Relaxed surfaces of PtPd5Si (P4/mmm)

Miller indices refer to the conventional cell with roughly a = 3.9 Å, c = 6.8 Å. A slab's termination, or an adsorbate's site, needn't be the most stable one. Unless it was free, the lattice is the bulk crystal's, which may come from another functional.

A (001) slab with H added as an adsorbate (HPd40Pt8Si8), relaxed in r2SCAN with the first 28 atoms held:
57
Lattice="5.5392 5.5392 0 -5.5392 5.5392 0 0 0 26.0261" pbc="T T F"
Pd 0.991 0.991 6.011
Pd -1.779 1.779 6.011
Pd -3.761 3.761 6.011
Pd 1.779 3.761 6.011
Pd -0.991 4.548 6.011
Pd 4.548 4.548 6.011
Pd 0.991 6.53 6.011
Pd -1.779 7.318 6.011
Si 0 2.77 7.276
Si -2.77 5.539 7.276
Si 2.77 5.539 7.276
Si 0 8.309 7.276
Pd -1.306 1.306 8.712
Pd 1.463 1.463 8.712
Pd -1.463 4.076 8.712
Pd 4.076 4.076 8.712
Pd -4.233 4.233 8.712
Pd 1.306 4.233 8.712
Pd -1.306 6.846 8.712
Pd 1.463 7.002 8.712
Pt 0 0 10.747
Pt -2.77 2.77 10.747
Pd 0 2.77 10.747
Pt 2.77 2.77 10.747
Pd -2.77 5.539 10.747
Pt 0 5.539 10.747
Pd 2.77 5.539 10.747
Pd 0 8.309 10.747
Pd -1.38 1.385 12.776
Pd -4.152 4.157 12.77
Pd -1.382 4.152 12.776
Pd 1.385 4.156 12.784
Pd -4.152 6.924 12.784
Pd -1.384 6.925 12.776
Pd 1.389 6.923 12.77
Pd -1.386 9.691 12.777
Si 0.01 2.769 14.2
Si -2.764 5.539 14.193
Si 2.775 5.539 14.192
Si 0.013 8.309 14.188
Pd -1.364 1.379 15.603
Pd -4.132 4.149 15.599
Pd -1.365 4.159 15.603
Pd 1.406 4.153 15.615
Pd -4.132 6.927 15.616
Pd -1.353 6.913 15.605
Pd 1.408 6.93 15.599
Pd -1.355 9.704 15.605
Pt -2.743 2.77 17.548
Pt 0.015 5.558 17.555
Pt -2.726 8.312 17.579
Pt 0.014 11.058 17.555
Pd -0.03 2.77 17.72
Pd -2.761 5.509 17.679
Pd 2.778 5.572 17.679
Pd 0.018 8.308 17.672
H 1.587 2.767 18.642

A (001) slab with H added as an adsorbate (HPd40Pt8Si8), relaxed in r2SCAN with the first 28 atoms held:
57
Lattice="5.5392 5.5392 0 -5.5392 5.5392 0 0 0 26.0261" pbc="T T F"
Pd 0.991 0.991 6.011
Pd -1.779 1.779 6.011
Pd -3.761 3.761 6.011
Pd 1.779 3.761 6.011
Pd -0.991 4.548 6.011
Pd 4.548 4.548 6.011
Pd 0.991 6.53 6.011
Pd -1.779 7.318 6.011
Si 0 2.77 7.276
Si -2.77 5.539 7.276
Si 2.77 5.539 7.276
Si 0 8.309 7.276
Pd -1.306 1.306 8.712
Pd 1.463 1.463 8.712
Pd -1.463 4.076 8.712
Pd 4.076 4.076 8.712
Pd -4.233 4.233 8.712
Pd 1.306 4.233 8.712
Pd -1.306 6.846 8.712
Pd 1.463 7.002 8.712
Pt 0 0 10.747
Pt -2.77 2.77 10.747
Pd 0 2.77 10.747
Pt 2.77 2.77 10.747
Pd -2.77 5.539 10.747
Pt 0 5.539 10.747
Pd 2.77 5.539 10.747
Pd 0 8.309 10.747
Pd -1.382 1.382 12.77
Pd 1.387 1.387 12.782
Pd -4.157 4.157 12.77
Pd -1.385 4.154 12.77
Pd 1.383 4.156 12.781
Pd 4.152 4.152 12.782
Pd -1.383 6.923 12.781
Pd 1.385 6.925 12.77
Si -0.007 2.77 14.192
Si -2.77 5.532 14.192
Si 2.77 5.546 14.192
Si 0.007 8.309 14.192
Pd -1.388 1.388 15.604
Pd 1.38 1.38 15.601
Pd -4.151 4.151 15.604
Pd -1.388 4.151 15.604
Pd 1.38 4.159 15.6
Pd 4.16 4.16 15.601
Pd -1.38 6.919 15.6
Pd 1.388 6.928 15.604
Pt 0 0 17.554
Pt -2.77 2.77 17.557
Pt 2.77 2.77 17.606
Pt 0 5.539 17.553
Pd -0.011 2.77 17.666
Pd -2.769 5.528 17.666
Pd 2.769 5.551 17.666
Pd 0.011 8.309 17.666
H 2.77 2.77 19.144

A (001) slab with H added as an adsorbate (HPd40Pt8Si8), relaxed in r2SCAN with the first 28 atoms held:
57
Lattice="5.5392 5.5392 0 -5.5392 5.5392 0 0 0 26.0261" pbc="T T F"
Pd 0.991 0.991 6.011
Pd -1.779 1.779 6.011
Pd -3.761 3.761 6.011
Pd 1.779 3.761 6.011
Pd -0.991 4.548 6.011
Pd 4.548 4.548 6.011
Pd 0.991 6.53 6.011
Pd -1.779 7.318 6.011
Si 0 2.77 7.276
Si -2.77 5.539 7.276
Si 2.77 5.539 7.276
Si 0 8.309 7.276
Pd -1.306 1.306 8.712
Pd 1.463 1.463 8.712
Pd -1.463 4.076 8.712
Pd 4.076 4.076 8.712
Pd -4.233 4.233 8.712
Pd 1.306 4.233 8.712
Pd -1.306 6.846 8.712
Pd 1.463 7.002 8.712
Pt 0 0 10.747
Pt -2.77 2.77 10.747
Pd 0 2.77 10.747
Pt 2.77 2.77 10.747
Pd -2.77 5.539 10.747
Pt 0 5.539 10.747
Pd 2.77 5.539 10.747
Pd 0 8.309 10.747
Pd -1.379 1.386 12.773
Pd 1.386 1.386 12.783
Pd -4.153 4.16 12.773
Pd -1.384 4.155 12.776
Pd 1.386 4.157 12.78
Pd 4.152 4.152 12.781
Pd -1.382 6.925 12.78
Pd 1.388 6.927 12.768
Si 0.006 2.775 14.196
Si -2.764 5.545 14.196
Si 2.771 5.55 14.19
Si 0.01 8.311 14.19
Pd -1.377 1.397 15.601
Pd 1.4 1.4 15.611
Pd -4.142 4.162 15.601
Pd -1.37 4.169 15.607
Pd 1.391 4.173 15.606
Pd 4.18 4.18 15.614
Pd -1.366 6.931 15.606
Pd 1.4 6.939 15.6
Pt -2.752 2.787 17.55
Pt 2.8 2.8 17.575
Pt 5.536 5.536 17.555
Pt 0.016 5.555 17.558
Pd -0.026 2.765 17.695
Pd -2.774 5.514 17.695
Pd 2.774 5.568 17.675
Pd 0.029 8.313 17.675
H 1.996 1.996 18.668

A (001) slab with S added as an adsorbate (Pd40Pt8SSi8), relaxed in r2SCAN with the first 28 atoms held:
57
Lattice="5.5392 5.5392 0 -5.5392 5.5392 0 0 0 26.0261" pbc="T T F"
Pd 0.991 0.991 6.011
Pd -1.779 1.779 6.011
Pd -3.761 3.761 6.011
Pd 1.779 3.761 6.011
Pd -0.991 4.548 6.011
Pd 4.548 4.548 6.011
Pd 0.991 6.53 6.011
Pd -1.779 7.318 6.011
Si 0 2.77 7.276
Si -2.77 5.539 7.276
Si 2.77 5.539 7.276
Si 0 8.309 7.276
Pd -1.306 1.306 8.712
Pd 1.463 1.463 8.712
Pd -1.463 4.076 8.712
Pd 4.076 4.076 8.712
Pd -4.233 4.233 8.712
Pd 1.306 4.233 8.712
Pd -1.306 6.846 8.712
Pd 1.463 7.002 8.712
Pt 0 0 10.747
Pt -2.77 2.77 10.747
Pd 0 2.77 10.747
Pt 2.77 2.77 10.747
Pd -2.77 5.539 10.747
Pt 0 5.539 10.747
Pd 2.77 5.539 10.747
Pd 0 8.309 10.747
Pd 1.386 1.385 12.764
Pd -1.386 4.154 12.771
Pd 1.386 4.157 12.782
Pd 4.154 4.154 12.792
Pd -1.382 6.925 12.783
Pd 1.385 6.925 12.767
Pd 4.153 6.922 12.783
Pd 1.382 9.693 12.783
Si 0.004 2.766 14.183
Si -2.773 5.543 14.183
Si 2.77 5.538 14.198
Si -0.001 8.309 14.199
Pd -1.384 1.387 15.614
Pd 1.385 1.386 15.56
Pd -4.152 4.156 15.615
Pd -1.385 4.154 15.58
Pd 1.38 4.155 15.615
Pd 4.154 4.153 15.65
Pd -1.385 6.919 15.616
Pd 1.385 6.924 15.577
Pt 2.742 8.28 17.549
Pt 0.004 0.005 17.624
Pt 2.763 2.765 17.625
Pt 0.029 5.566 17.552
Pd 2.775 5.535 17.662
Pd -0.004 8.313 17.662
Pd -0.111 2.879 17.777
Pd -2.658 5.427 17.778
S -4.153 6.922 18.75
